Relaxed structures: P6/mmm Li3N(10-10) on F-43m GaAs(111)A

4 cells of Li3N(10-10) on 4 of GaAs(111)A, with [2-42-3] along [10-1]; the film is strained by +3.7% and −4.2% in the plane and +1.0% along its normal. The learned potential PET-MAD placed the film on the substrate, for up to three pairs of terminations. DFT then relaxed up to 6 Å on each side of the interface, with the rest of the substrate held and the rest of the film rigid, and the same atoms of each slab alone.

The interface (28 As, 28 Ga, 96 Li and 32 N atoms), relaxed in r2SCAN+rVV10:
184
Lattice="7.9899 0 0 3.9949 6.9194 0 0 0 60.48" pbc="T T F"
Ga 7.99 0.002 6.987
As 4 2.304 7.854
As 7.991 2.205 8.277
As 5.91 5.815 8.268
As 10.081 5.816 8.274
Ga 3.998 0.146 8.936
Ga 2.131 3.383 8.93
Ga 5.864 3.388 8.935
Ga 0.01 0 9.496
As 5.997 3.462 11.463
As 9.984 3.462 11.459
As 7.992 6.913 11.463
As 0.001 0.001 11.798
Ga 1.998 1.153 12.351
Ga 5.992 1.153 12.351
Ga 3.995 4.613 12.351
Ga 7.99 4.613 12.351
As 1.998 1.153 14.798
As 5.992 1.153 14.798
As 3.995 4.613 14.798
As 7.99 4.613 14.798
Ga 3.995 2.307 15.613
Ga 7.99 2.307 15.613
Ga 5.992 5.766 15.613
Ga 9.987 5.766 15.613
As 3.995 2.307 18.06
As 7.99 2.307 18.06
As 5.992 5.766 18.06
As 9.987 5.766 18.06
Ga 0 0 18.875
Ga 3.995 0 18.875
Ga 1.998 3.46 18.875
Ga 5.992 3.46 18.875
As 0 0 21.322
As 3.995 0 21.322
As 1.998 3.46 21.322
As 5.992 3.46 21.322
Ga 1.998 1.153 22.137
Ga 5.992 1.153 22.137
Ga 3.995 4.613 22.137
Ga 7.99 4.613 22.137
As 6.035 1.149 24.582
As 1.995 1.157 24.577
As 3.994 4.641 24.584
As 7.982 4.6 24.595
Ga 4.02 2.31 25.283
Ga 6.004 5.778 25.409
Ga 9.96 5.762 25.412
Ga 8.013 2.31 25.471
As 4.073 2.278 27.714
As 5.923 5.86 27.841
As 10.123 5.864 27.848
As 8.059 2.218 27.914
Ga 2.106 3.535 28.602
Ga 6.05 3.566 28.593
Ga 8.016 6.822 28.665
Li 4.014 6.657 29.192
Li 6.343 1.099 29.529
Li 2.024 1.208 29.457
Li 4.239 2.402 30.18
Li 8.122 3.407 30.193
Li 10.061 5.374 30.308
Li 6.505 5.491 30.329
N 3.621 0.27 30.577
N 2.163 3.328 30.632
N 5.996 3.491 30.56
N 7.158 0.024 31.045
Li 4.09 4.456 31.287
Li 5.302 0.122 31.649
Li 2.753 1.691 31.613
Li 6.876 2.011 31.667
Li 0.784 0.332 31.965
Li 9.082 2.872 32.486
Li 5.971 3.901 32.477
Li 7.467 6.803 32.536
Li 10.846 5.794 32.612
N 2.205 1.173 33.526
Li 3.4 2.932 33.627
N 7.299 2.946 33.636
N 4.306 4.705 33.626
N 9.2 6.386 33.682
Li 6.311 1.159 33.776
Li 8.237 4.697 33.765
Li 5.296 6.336 33.961
Li 3.752 0.321 34.612
Li 8.746 2.051 34.612
Li 5.75 3.781 34.612
Li 10.743 5.511 34.612
Li 2.254 1.185 35.707
Li 7.248 2.915 35.707
Li 4.251 4.645 35.707
Li 9.245 6.375 35.707
N 3.753 0.32 36.737
Li 7.75 0.32 36.737
Li 4.753 2.05 36.737
N 8.747 2.05 36.737
N 5.75 3.78 36.737
Li 9.747 3.78 36.737
Li 6.751 5.51 36.737
N 10.744 5.51 36.737
Li 2.254 1.186 37.77
Li 7.248 2.916 37.77
Li 4.252 4.646 37.77
Li 9.245 6.376 37.77
Li 3.752 0.321 38.865
Li 8.746 2.05 38.865
Li 5.749 3.78 38.865
Li 10.743 5.51 38.865
N 2.255 1.185 39.895
Li 6.252 1.185 39.895
Li 3.255 2.915 39.895
N 7.249 2.915 39.895
N 4.252 4.645 39.895
Li 8.249 4.645 39.895
Li 5.253 6.375 39.895
N 9.246 6.375 39.895
Li 3.752 0.321 40.928
Li 8.746 2.051 40.928
Li 5.75 3.781 40.928
Li 10.743 5.511 40.928
Li 2.254 1.185 42.023
Li 7.248 2.915 42.023
Li 4.251 4.645 42.023
Li 9.245 6.375 42.023
N 3.753 0.32 43.053
Li 7.75 0.32 43.053
Li 4.753 2.05 43.053
N 8.747 2.05 43.053
N 5.75 3.78 43.053
Li 9.747 3.78 43.053
Li 6.751 5.51 43.053
N 10.744 5.51 43.053
Li 2.254 1.186 44.086
Li 7.248 2.916 44.086
Li 4.252 4.646 44.086
Li 9.245 6.376 44.086
Li 3.752 0.321 45.181
Li 8.746 2.05 45.181
Li 5.749 3.78 45.181
Li 10.743 5.51 45.181
N 2.255 1.185 46.211
Li 6.252 1.185 46.211
Li 3.255 2.915 46.211
N 7.249 2.915 46.211
N 4.252 4.645 46.211
Li 8.249 4.645 46.211
Li 5.253 6.375 46.211
N 9.246 6.375 46.211
Li 3.752 0.321 47.244
Li 8.746 2.051 47.244
Li 5.75 3.781 47.244
Li 10.743 5.511 47.244
Li 2.254 1.185 48.339
Li 7.248 2.915 48.339
Li 4.251 4.645 48.339
Li 9.245 6.375 48.339
N 3.754 0.323 49.355
Li 7.752 0.322 49.352
Li 4.756 2.051 49.352
N 8.748 2.053 49.355
N 5.751 3.782 49.355
Li 9.749 3.781 49.352
Li 6.753 5.511 49.352
N 10.745 5.512 49.355
Li 2.255 1.188 50.384
Li 7.249 2.918 50.384
Li 4.253 4.647 50.384
Li 9.246 6.377 50.384
Li 3.756 0.323 51.468
Li 8.749 2.053 51.468
Li 5.753 3.783 51.468
Li 10.747 5.512 51.468
N 2.258 1.189 52.485
Li 6.258 1.188 52.509
Li 3.261 2.917 52.509
N 7.252 2.919 52.485
N 4.256 4.649 52.485
Li 8.255 4.647 52.509
Li 5.259 6.377 52.509
N 9.249 6.378 52.485
Li 3.757 0.323 53.549
Li 8.751 2.053 53.549
Li 5.755 3.783 53.549
Li 10.749 5.512 53.549

The strained slab of P6/mmm Li3N(10-10) alone (96 Li and 32 N atoms), relaxed in r2SCAN+rVV10:
128
Lattice="7.9899 0 0 3.9949 6.9194 0 0 0 38.4" pbc="T T F"
Li 2.271 1.187 7.125
Li 7.265 2.917 7.125
Li 4.269 4.647 7.125
Li 9.262 6.377 7.125
N 3.77 0.323 8.19
Li 7.767 0.322 8.166
Li 4.771 2.051 8.166
N 8.763 2.053 8.19
N 5.767 3.783 8.19
Li 9.765 3.781 8.166
Li 6.768 5.511 8.166
N 10.761 5.513 8.19
Li 2.269 1.188 9.206
Li 7.263 2.918 9.206
Li 4.266 4.648 9.206
Li 9.26 6.377 9.206
Li 3.766 0.322 10.294
Li 8.759 2.052 10.294
Li 5.763 3.781 10.294
Li 10.757 5.511 10.294
N 2.268 1.187 11.321
Li 6.265 1.185 11.324
Li 3.269 2.915 11.324
N 7.262 2.917 11.321
N 4.265 4.647 11.321
Li 8.262 4.645 11.324
Li 5.266 6.375 11.324
N 9.259 6.377 11.321
Li 3.763 0.321 12.338
Li 8.756 2.051 12.338
Li 5.76 3.781 12.338
Li 10.754 5.511 12.338
Li 2.264 1.186 13.432
Li 7.258 2.916 13.432
Li 4.262 4.646 13.432
Li 9.255 6.375 13.432
N 3.764 0.321 14.462
Li 7.76 0.32 14.462
Li 4.764 2.05 14.462
N 8.757 2.05 14.462
N 5.761 3.78 14.462
Li 9.758 3.78 14.462
Li 6.761 5.51 14.462
N 10.755 5.51 14.462
Li 2.265 1.186 15.496
Li 7.258 2.916 15.496
Li 4.262 4.646 15.496
Li 9.256 6.376 15.496
Li 3.763 0.321 16.591
Li 8.756 2.051 16.591
Li 5.76 3.781 16.591
Li 10.754 5.51 16.591
N 2.265 1.185 17.621
Li 6.262 1.185 17.62
Li 3.266 2.915 17.62
N 7.259 2.915 17.621
N 4.263 4.645 17.621
Li 8.26 4.645 17.62
Li 5.263 6.375 17.62
N 9.257 6.375 17.621
Li 3.763 0.321 18.654
Li 8.756 2.051 18.654
Li 5.76 3.781 18.654
Li 10.754 5.511 18.654
Li 2.264 1.186 19.749
Li 7.258 2.916 19.749
Li 4.262 4.646 19.749
Li 9.255 6.375 19.749
N 3.764 0.321 20.779
Li 7.76 0.32 20.779
Li 4.764 2.05 20.779
N 8.757 2.05 20.779
N 5.761 3.78 20.779
Li 9.758 3.78 20.779
Li 6.761 5.51 20.779
N 10.755 5.51 20.779
Li 2.265 1.186 21.812
Li 7.258 2.916 21.812
Li 4.262 4.646 21.812
Li 9.256 6.376 21.812
Li 3.763 0.321 22.907
Li 8.756 2.051 22.907
Li 5.76 3.781 22.907
Li 10.754 5.51 22.907
N 2.265 1.185 23.937
Li 6.262 1.185 23.937
Li 3.266 2.915 23.937
N 7.259 2.915 23.937
N 4.263 4.645 23.937
Li 8.26 4.645 23.937
Li 5.263 6.375 23.937
N 9.257 6.375 23.937
Li 3.763 0.321 24.97
Li 8.756 2.051 24.97
Li 5.76 3.781 24.97
Li 10.754 5.511 24.97
Li 2.264 1.186 26.065
Li 7.258 2.916 26.065
Li 4.262 4.646 26.065
Li 9.255 6.375 26.065
N 3.764 0.323 27.081
Li 7.762 0.322 27.078
Li 4.766 2.052 27.078
N 8.758 2.053 27.081
N 5.762 3.783 27.081
Li 9.76 3.781 27.078
Li 6.764 5.511 27.078
N 10.756 5.513 27.081
Li 2.266 1.188 28.11
Li 7.259 2.918 28.11
Li 4.263 4.648 28.11
Li 9.257 6.378 28.11
Li 3.766 0.323 29.194
Li 8.76 2.053 29.194
Li 5.764 3.783 29.194
Li 10.757 5.513 29.194
N 2.269 1.189 30.21
Li 6.268 1.188 30.235
Li 3.272 2.918 30.235
N 7.263 2.919 30.21
N 4.266 4.649 30.21
Li 8.266 4.647 30.235
Li 5.269 6.377 30.235
N 9.26 6.379 30.21
Li 3.768 0.323 31.275
Li 8.762 2.053 31.275
Li 5.765 3.783 31.275
Li 10.759 5.513 31.275

The interface (28 As, 28 Ga, 96 Li and 32 N atoms), relaxed in r2SCAN+rVV10:
184
Lattice="7.9899 0 0 3.9949 6.9194 0 0 0 60.48" pbc="T T F"
As 4.051 2.331 6.547
As 7.944 2.33 6.549
As 5.997 5.704 6.544
Ga 0.418 0.232 7.646
Ga 3.59 0.231 7.643
Ga 2.004 2.982 7.643
Ga 5.997 3.459 7.624
As 5.994 3.458 10.078
As 9.989 3.481 10.052
As 8.008 6.909 10.055
As 11.969 6.908 10.055
Ga 1.998 1.155 10.88
Ga 5.993 1.17 10.876
Ga 4.011 4.605 10.877
Ga 7.975 4.605 10.876
As 1.998 1.153 13.334
As 5.992 1.153 13.334
As 3.995 4.613 13.334
As 7.99 4.613 13.334
Ga 3.995 2.307 14.149
Ga 7.99 2.307 14.149
Ga 5.992 5.766 14.149
Ga 9.987 5.766 14.149
As 3.995 2.307 16.596
As 7.99 2.307 16.596
As 5.992 5.766 16.596
As 9.987 5.766 16.596
Ga 0 0 17.411
Ga 3.995 0 17.411
Ga 1.998 3.46 17.411
Ga 5.992 3.46 17.411
As 0 0 19.857
As 3.995 0 19.857
As 1.998 3.46 19.857
As 5.992 3.46 19.857
Ga 1.998 1.153 20.673
Ga 5.992 1.153 20.673
Ga 3.995 4.613 20.673
Ga 7.99 4.613 20.673
As 1.998 1.153 23.119
As 5.992 1.153 23.119
As 3.995 4.613 23.119
As 7.99 4.613 23.119
Ga 5.992 5.757 23.815
Ga 7.982 2.302 23.919
Ga 4.004 2.309 23.953
Ga 9.986 5.779 24.039
As 6.029 5.7 26.182
As 7.865 2.3 26.373
As 4.114 2.415 26.42
As 9.926 5.858 26.646
Ga 9.951 3.413 26.821
Ga 4.188 6.881 27.181
Ga 3.716 0.153 27.274
Ga 6.045 3.686 27.623
Li 7.273 1.714 29.101
As 1.797 0.728 29.153
Li 7.409 5.617 29.637
Li 5.033 2.647 29.828
Li 10.17 4.119 29.854
Li 4.759 5.135 30.567
Li 9.652 6.845 30.712
N 5.878 6.88 30.823
N 6.582 1.678 30.871
Li 7.674 3.399 30.945
N 8.727 5.07 30.946
N 3.752 3.539 31.02
Li 2.81 1.863 31.124
Li 8.154 0.774 31.45
Li 10.306 4.472 31.944
Li 7.32 6.063 31.865
Li 5.255 2.625 31.954
Li 6.736 1.561 32.953
Li 3.758 3.509 33.031
Li 8.674 5.053 33.009
Li 5.633 6.847 32.971
Li 4.226 0.83 34.012
N 8.224 0.81 34.026
Li 9.226 2.547 33.999
N 5.234 2.556 34.04
Li 6.225 4.281 34.021
N 7.201 6.022 33.988
N 10.216 4.303 34.061
Li 11.198 6.029 34.058
Li 6.726 1.703 35.054
Li 3.729 3.433 35.054
Li 8.723 5.163 35.054
Li 5.727 6.892 35.054
Li 8.223 0.837 36.149
Li 5.227 2.567 36.149
Li 10.221 4.297 36.149
Li 7.225 6.027 36.149
Li 2.733 1.702 37.179
N 6.726 1.702 37.179
N 3.73 3.432 37.179
Li 7.727 3.432 37.179
Li 4.731 5.162 37.179
N 8.724 5.162 37.179
N 5.728 6.892 37.179
Li 9.724 6.891 37.179
Li 8.224 0.838 38.212
Li 5.228 2.568 38.212
Li 10.221 4.298 38.212
Li 7.225 6.028 38.212
Li 6.725 1.702 39.307
Li 3.729 3.432 39.307
Li 8.723 5.162 39.307
Li 5.727 6.892 39.307
Li 4.231 0.837 40.337
N 8.225 0.837 40.337
N 5.228 2.567 40.337
Li 9.225 2.567 40.337
Li 6.229 4.297 40.337
N 10.222 4.297 40.337
N 7.226 6.027 40.337
Li 11.223 6.027 40.337
Li 6.726 1.703 41.37
Li 3.729 3.433 41.37
Li 8.723 5.163 41.37
Li 5.727 6.892 41.37
Li 8.223 0.837 42.465
Li 5.227 2.567 42.465
Li 10.221 4.297 42.465
Li 7.225 6.027 42.465
Li 2.733 1.702 43.495
N 6.726 1.702 43.495
N 3.73 3.432 43.495
Li 7.727 3.432 43.495
Li 4.731 5.162 43.495
N 8.724 5.162 43.495
N 5.728 6.892 43.495
Li 9.724 6.891 43.495
Li 8.224 0.838 44.528
Li 5.228 2.568 44.528
Li 10.221 4.298 44.528
Li 7.225 6.028 44.528
Li 6.725 1.702 45.623
Li 3.729 3.432 45.623
Li 8.723 5.162 45.623
Li 5.727 6.892 45.623
Li 4.231 0.837 46.653
N 8.225 0.837 46.653
N 5.228 2.567 46.653
Li 9.225 2.567 46.653
Li 6.229 4.297 46.653
N 10.222 4.297 46.653
N 7.226 6.027 46.653
Li 11.223 6.027 46.653
Li 6.726 1.703 47.686
Li 3.729 3.433 47.686
Li 8.723 5.163 47.686
Li 5.727 6.892 47.686
Li 8.223 0.837 48.781
Li 5.227 2.567 48.781
Li 10.221 4.297 48.781
Li 7.225 6.027 48.781
Li 2.735 1.703 49.794
N 6.727 1.704 49.797
N 3.731 3.434 49.797
Li 7.729 3.433 49.794
Li 4.733 5.163 49.794
N 8.725 5.164 49.797
N 5.729 6.894 49.797
Li 9.726 6.893 49.794
Li 8.225 0.84 50.826
Li 5.228 2.57 50.826
Li 10.222 4.299 50.826
Li 7.226 6.029 50.826
Li 6.729 1.705 51.91
Li 3.733 3.434 51.91
Li 8.726 5.164 51.91
Li 5.73 6.894 51.91
N 8.228 0.841 52.927
N 5.232 2.571 52.927
N 10.225 4.301 52.927
N 7.229 6.03 52.927
Li 4.237 0.839 52.951
Li 9.231 2.569 52.951
Li 6.235 4.299 52.951
Li 11.228 6.029 52.951
Li 6.731 1.705 53.991
Li 3.735 3.434 53.991
Li 8.728 5.164 53.991
Li 5.732 6.894 53.991
